Relaxed structures: AgIn2 with Au on 2 of 8 Ag sites and Ga on 8 of 16 In sites

The cell and atoms relaxed within their starting symmetry. The learned potential PET-MAD chose the sites of any additives.

The crystal (Ag6Au2Ga8In8), relaxed in r2SCAN:
{"group": "Cm", "cell": {"a": 14.488, "b": 9.374, "c": 9.474, "beta": 130.81}, "sites": [["Ag", "4b", 0.1189, 0.2549, 0.3661], ["Ag", "4b", 0.3697, 0.2633, 0.5283], ["Ag", "4b", 0.3713, 0.2399, 0.2154], ["Au", "4b", 0.1206, 0.2476, 0.8705], ["Ga", "2a", 0.0219, 0, 0.6835], ["Ga", "2a", 0.222, 0, 0.0594], ["Ga", "4b", 0.0053, 0.1504, 0.9979], ["Ga", "4b", 0.0528, 0.3649, 0.5564], ["Ga", "4b", 0.1868, 0.3648, 0.1834], ["In", "2a", 0.0193, 0, 0.3942], ["In", "2a", 0.2319, 0, 0.3621], ["In", "2a", 0.2808, 0.5, 0.9675], ["In", "2a", 0.2848, 0.5, 0.6242], ["In", "2a", 0.468, 0, 0.1412], ["In", "2a", 0.4728, 0, 0.7844], ["In", "4b", 0.2739, 0.1821, 0.7738]]}
